Relaxed structures: P-31c Ti6O(0001) on Immm CsS(010)

2 cells of Ti6O(0001) on 1 of CsS(010), with [11-20] along [100]; the film is strained by +0.7% and +0.6% in the plane and −0.1% along its normal. The learned potential PET-MAD placed the film on the substrate, for up to three pairs of terminations. DFT then relaxed up to 6 Å on each side of the interface, with the rest of the substrate held and the rest of the film rigid, and the same atoms of each slab alone.

The interface (10 Cs, 6 O, 10 S and 36 Ti atoms), relaxed in r2SCAN+rVV10:
62
Lattice="5.1318 0 0 0 8.8855 0 0 0 46.08" pbc="T T F"
S 2.574 4.446 7.07
Cs 0.009 2.439 8
Cs 0.008 6.444 8.007
S 2.571 4.436 9.19
S 0.001 8.881 10.582
Cs 2.568 2.075 11.69
Cs 2.572 6.81 11.694
S 0 0 12.699
S 2.566 4.443 14.259
Cs 0 2.35 15.312
Cs 0 6.535 15.312
S 2.566 4.443 16.364
S 0 0 17.924
Cs 2.568 2.128 18.977
Cs 2.568 6.761 18.977
S 0.001 0.003 20.022
S 2.613 4.445 21.48
Cs 0.048 2.463 22.5
Cs 0.049 6.429 22.5
S 2.668 4.469 24.838
Ti 1.727 0.025 26.471
Ti 4.322 1.479 26.498
Ti 1.732 2.947 26.461
Ti 4.393 4.471 26.478
Ti 1.732 5.989 26.463
Ti 4.322 7.459 26.497
Ti 3.465 3.02 28.635
Ti 3.463 5.922 28.637
Ti 3.471 0.03 28.658
Ti 0.881 1.48 28.667
Ti 0.946 4.471 28.658
Ti 0.877 7.459 28.667
O 0.03 0.028 29.9
O 2.621 4.471 29.891
Ti 1.729 0.033 31.131
Ti 4.317 1.49 31.133
Ti 1.777 3.004 31.115
Ti 4.309 4.474 31.114
Ti 1.764 5.928 31.121
Ti 4.327 7.444 31.128
Ti 3.45 0.003 33.362
Ti 0.896 1.533 33.36
Ti 3.484 2.99 33.361
Ti 0.884 4.446 33.362
Ti 3.462 5.976 33.36
Ti 0.918 7.433 33.361
O 0.041 2.987 34.594
O 2.607 7.43 34.594
Ti 1.758 0.004 35.803
Ti 4.322 1.522 35.805
Ti 1.732 2.986 35.807
Ti 4.324 4.447 35.803
Ti 1.756 5.964 35.805
Ti 4.298 7.428 35.807
Ti 3.52 0.022 38.029
Ti 0.868 1.448 38.022
Ti 3.423 3.04 38.028
Ti 0.954 4.465 38.029
Ti 3.434 5.891 38.022
Ti 0.857 7.483 38.028
O 0.037 0.025 39.027
O 2.603 4.468 39.027

The slab of Immm CsS(010) alone (10 Cs and 10 S atoms), relaxed in r2SCAN+rVV10:
20
Lattice="5.1318 0 0 0 8.8855 0 0 0 30.24" pbc="T T F"
S 2.574 4.446 6.879
Cs 0.009 2.439 7.809
Cs 0.008 6.444 7.816
S 2.571 4.436 8.999
S 0.001 8.881 10.391
Cs 2.568 2.075 11.498
Cs 2.572 6.81 11.503
S 0 0 12.508
S 2.566 4.443 14.068
Cs 0 2.35 15.12
Cs 0 6.535 15.12
S 2.566 4.443 16.173
S 0 0 17.733
Cs 2.566 2.082 18.738
Cs 2.568 6.806 18.742
S 0 0.002 19.848
S 2.564 4.441 21.27
Cs 0 2.44 22.429
Cs 5.131 6.445 22.423
S 2.565 4.445 23.387

The strained slab of P-31c Ti6O(0001) alone (6 O and 36 Ti atoms), relaxed in r2SCAN+rVV10:
42
Lattice="5.1318 0 0 0 8.8855 0 0 0 25.6" pbc="T T F"
Ti 1.764 0.028 6.537
Ti 4.307 1.523 6.543
Ti 1.741 2.977 6.538
Ti 4.329 4.471 6.537
Ti 1.741 5.965 6.543
Ti 4.306 7.42 6.538
Ti 3.496 0.03 8.696
Ti 0.892 1.484 8.694
Ti 3.454 3.018 8.695
Ti 0.93 4.473 8.696
Ti 3.458 5.926 8.694
Ti 0.889 7.461 8.695
O 0.046 0.031 9.942
O 2.612 4.474 9.942
Ti 1.74 0.036 11.165
Ti 4.328 1.491 11.169
Ti 1.772 3.006 11.164
Ti 4.306 4.479 11.165
Ti 1.762 5.934 11.169
Ti 4.338 7.449 11.164
Ti 3.452 0.007 13.405
Ti 0.898 1.537 13.403
Ti 3.486 2.994 13.404
Ti 0.886 4.45 13.405
Ti 3.464 5.98 13.403
Ti 0.921 7.437 13.404
O 0.043 2.991 14.637
O 2.609 7.434 14.637
Ti 1.76 0.008 15.846
Ti 4.324 1.525 15.847
Ti 1.735 2.99 15.849
Ti 4.326 4.451 15.846
Ti 1.758 5.968 15.847
Ti 4.3 7.432 15.849
Ti 3.522 0.026 18.072
Ti 0.87 1.452 18.065
Ti 3.425 3.044 18.071
Ti 0.956 4.469 18.072
Ti 3.436 5.894 18.065
Ti 0.859 7.487 18.071
O 0.039 0.029 19.07
O 2.605 4.472 19.07

The interface (10 Cs, 6 O, 10 S and 36 Ti atoms), relaxed in r2SCAN+rVV10:
62
Lattice="5.1318 0 0 0 8.8855 0 0 0 44.8" pbc="T T F"
S 2.574 4.446 6.909
Cs 0.009 2.439 7.839
Cs 0.008 6.444 7.845
S 2.571 4.436 9.029
S 0.001 8.881 10.421
Cs 2.568 2.075 11.528
Cs 2.572 6.81 11.533
S 0 0 12.537
S 2.566 4.443 14.098
Cs 0 2.35 15.15
Cs 0 6.535 15.15
S 2.566 4.443 16.203
S 0 0 17.763
Cs 2.561 2.117 18.8
Cs 2.563 6.752 18.827
S 5.128 0.007 19.863
S 2.532 4.376 21.294
Cs 5.115 6.366 22.308
Cs 5.082 2.43 22.42
S 2.664 4.713 24.647
O 2.733 1.645 25.367
O 0.076 6.315 25.393
Ti 1.863 3.146 26.261
Ti 4.406 4.789 26.298
Ti 1.757 6.198 26.306
Ti 1.844 0.305 26.402
Ti 4.355 1.72 26.4
Ti 4.429 7.679 26.455
Ti 1 4.698 28.549
Ti 3.552 0.299 28.616
Ti 0.976 1.726 28.585
Ti 3.501 3.253 28.555
Ti 3.528 6.159 28.575
Ti 0.966 7.691 28.608
O 0.116 0.273 29.826
O 2.677 4.709 29.808
Ti 1.803 0.272 31.047
Ti 4.405 1.733 31.042
Ti 1.823 3.257 31.049
Ti 4.369 4.715 31.047
Ti 1.839 6.176 31.042
Ti 4.389 7.7 31.049
Ti 3.516 0.297 33.289
Ti 0.984 1.75 33.29
Ti 3.531 3.209 33.288
Ti 0.95 4.74 33.289
Ti 3.55 6.193 33.29
Ti 0.965 7.651 33.288
O 2.674 1.756 34.521
O 0.108 6.199 34.521
Ti 1.834 0.289 35.73
Ti 4.359 1.748 35.73
Ti 1.832 3.215 35.727
Ti 4.4 4.731 35.73
Ti 1.793 6.191 35.73
Ti 4.398 7.658 35.727
Ti 3.533 0.261 37.916
Ti 0.947 1.746 37.912
Ti 3.534 3.235 37.912
Ti 0.967 4.704 37.916
Ti 3.513 6.189 37.912
Ti 0.968 7.678 37.912

The strained slab of P-31c Ti6O(0001) alone (6 O and 36 Ti atoms), relaxed in r2SCAN+rVV10:
42
Lattice="5.1318 0 0 0 8.8855 0 0 0 25.6" pbc="T T F"
O 2.672 1.746 6.548
O 0.106 6.189 6.548
Ti 1.849 0.306 7.527
Ti 4.334 1.751 7.529
Ti 1.838 3.178 7.528
Ti 4.415 4.749 7.527
Ti 1.768 6.193 7.529
Ti 4.404 7.621 7.528
Ti 3.551 0.27 9.733
Ti 0.958 1.723 9.735
Ti 3.509 3.245 9.735
Ti 0.985 4.712 9.733
Ti 3.523 6.166 9.735
Ti 0.943 7.688 9.735
O 0.106 0.265 10.969
O 2.672 4.708 10.969
Ti 1.797 0.269 12.196
Ti 4.398 1.731 12.191
Ti 1.817 3.255 12.199
Ti 4.362 4.712 12.196
Ti 1.832 6.173 12.191
Ti 4.383 7.697 12.199
Ti 3.509 0.294 14.438
Ti 0.978 1.748 14.439
Ti 3.524 3.206 14.437
Ti 0.944 4.737 14.438
Ti 3.543 6.19 14.439
Ti 0.958 7.649 14.437
O 2.667 1.753 15.67
O 0.101 6.196 15.67
Ti 1.827 0.286 16.88
Ti 4.353 1.745 16.879
Ti 1.825 3.212 16.876
Ti 4.393 4.729 16.88
Ti 1.787 6.188 16.879
Ti 4.391 7.655 16.876
Ti 3.526 0.258 19.065
Ti 0.94 1.744 19.061
Ti 3.527 3.232 19.061
Ti 0.961 4.701 19.065
Ti 3.506 6.186 19.061
Ti 0.961 7.675 19.061
